Relaxed structures: Fm-3m Ar(110) on Ibam Na3AgO2(001)

3 cells of Ar(110) on 1 of Na3AgO2(001), with [001] along [100]; the film is strained by +4.3% and −1.9% in the plane and −1.2% along its normal. The learned potential PET-MAD placed the film on the substrate, for up to three pairs of terminations. DFT then relaxed up to 6 Å on each side of the interface, with the rest of the substrate held and the rest of the film rigid, and the same atoms of each slab alone.

The interface (Ag16Ar30Na48O32), relaxed in r2SCAN+rVV10:
126
Lattice="5.3975 0 0 0 10.7751 0 0 0 56" pbc="T T F"
Na 2.694 5.378 7.008
Na 4.886 2.129 7.146
Na 0.509 8.637 7.145
Ag 2.698 10.773 8.136
O 3.953 3.946 8.225
Ag 5.396 5.383 8.175
O 1.44 6.82 8.223
O 1.22 1.415 8.308
O 4.177 9.36 8.31
Na 0.001 -0.001 9.646
Na 2.716 2.579 9.564
Na 2.684 8.188 9.56
Na 0.059 2.81 9.747
Na 5.339 7.962 9.748
Na 2.7 5.384 9.753
O 4.175 1.472 11.117
O 1.499 3.943 11.134
Ag 0 5.388 11.138
O 3.898 6.83 11.135
O 1.221 9.299 11.115
Ag 2.699 10.772 11.102
Na 0 0 12.576
Na 2.699 2.587 12.576
Na 0 2.801 12.576
Na 2.699 5.388 12.576
Na 0 7.974 12.576
Na 2.699 8.189 12.576
Ag 2.699 0 14.034
O 1.212 1.462 14.034
O 3.911 3.925 14.034
Ag 0 5.388 14.034
O 1.487 6.85 14.034
O 4.186 9.313 14.034
Na 0 0 15.492
Na 2.699 2.587 15.492
Na 0 2.801 15.492
Na 2.699 5.388 15.492
Na 0 7.974 15.492
Na 2.699 8.189 15.492
Ag 2.699 0 16.95
O 4.186 1.462 16.95
O 1.487 3.925 16.95
Ag 0 5.388 16.95
O 3.911 6.85 16.95
O 1.212 9.313 16.95
Na 0 0 18.408
Na 2.699 2.587 18.408
Na 0 2.801 18.408
Na 2.699 5.388 18.408
Na 0 7.974 18.408
Na 2.699 8.189 18.408
Ag 2.699 0 19.866
O 1.212 1.462 19.866
O 3.911 3.925 19.866
Ag 0 5.388 19.866
O 1.487 6.85 19.866
O 4.186 9.313 19.866
Na 0 0 21.324
Na 2.699 2.587 21.324
Na 0 2.801 21.324
Na 2.699 5.388 21.324
Na 0 7.974 21.324
Na 2.699 8.189 21.324
Ag 2.699 0 22.782
O 4.186 1.462 22.782
O 1.487 3.925 22.782
Ag 0 5.388 22.782
O 3.911 6.85 22.782
O 1.212 9.313 22.782
Na 0 0 24.24
Na 2.699 2.587 24.24
Na 0 2.801 24.24
Na 2.699 5.388 24.24
Na 0 7.974 24.24
Na 2.699 8.189 24.24
O 1.195 1.442 25.698
O 3.917 3.907 25.719
Ag 0 5.386 25.727
O 1.479 6.867 25.718
O 4.198 9.331 25.697
Ag 2.696 10.774 25.689
Na 5.392 0 27.074
Na 2.633 2.565 27.093
Na 2.758 8.209 27.097
Na 2.699 5.387 27.198
Na 5.377 2.812 27.281
Na 0.01 7.958 27.273
O 4.124 1.432 28.633
O 1.471 3.978 28.556
O 3.919 6.799 28.562
O 1.256 9.327 28.639
Ag 5.396 5.391 28.718
Ag 2.686 10.77 28.688
Na 3.202 3.25 29.681
Na 2.15 7.481 29.668
Na 5.383 10.758 29.82
Ar 4.301 8.24 32.017
Ar 4.211 4.616 32.294
Ar 4.293 1.044 32.487
Ar 1.545 6.428 33.964
Ar 1.572 2.829 34.139
Ar 1.589 9.99 34.109
Ar 4.272 4.577 35.929
Ar 4.273 8.156 35.859
Ar 4.287 0.975 36.019
Ar 1.583 2.754 37.751
Ar 1.583 6.346 37.751
Ar 1.583 9.938 37.751
Ar 4.281 0.959 39.559
Ar 4.281 4.55 39.559
Ar 4.281 8.142 39.559
Ar 1.583 2.754 41.368
Ar 1.583 6.346 41.368
Ar 1.583 9.938 41.368
Ar 4.281 0.959 43.176
Ar 4.281 4.55 43.176
Ar 4.281 8.142 43.176
Ar 1.568 2.748 45.112
Ar 1.568 6.34 45.112
Ar 1.568 9.931 45.112
Ar 4.239 0.943 47.042
Ar 4.239 4.534 47.042
Ar 4.239 8.126 47.042
Ar 1.546 2.748 48.885
Ar 1.546 6.34 48.885
Ar 1.546 9.931 48.885

The strained slab of Fm-3m Ar(110) alone (Ar30), relaxed in r2SCAN+rVV10:
30
Lattice="5.3975 0 0 0 10.7751 0 0 0 30.24" pbc="T T F"
Ar 4.268 0.935 6.834
Ar 4.249 4.537 6.837
Ar 4.239 8.126 6.857
Ar 1.636 6.362 8.736
Ar 1.595 9.885 8.708
Ar 1.613 2.736 8.771
Ar 4.276 0.997 10.548
Ar 4.264 8.095 10.528
Ar 4.317 4.48 10.575
Ar 1.601 2.718 12.421
Ar 1.601 6.309 12.421
Ar 1.601 9.901 12.421
Ar 4.3 0.922 14.229
Ar 4.3 4.514 14.229
Ar 4.3 8.105 14.229
Ar 1.601 2.718 16.037
Ar 1.601 6.309 16.037
Ar 1.601 9.901 16.037
Ar 4.3 0.922 17.846
Ar 4.3 4.514 17.846
Ar 4.3 8.105 17.846
Ar 1.587 2.711 19.782
Ar 1.587 6.303 19.782
Ar 1.587 9.895 19.782
Ar 4.258 0.906 21.712
Ar 4.258 4.497 21.712
Ar 4.258 8.089 21.712
Ar 1.565 2.711 23.555
Ar 1.565 6.303 23.555
Ar 1.565 9.895 23.555
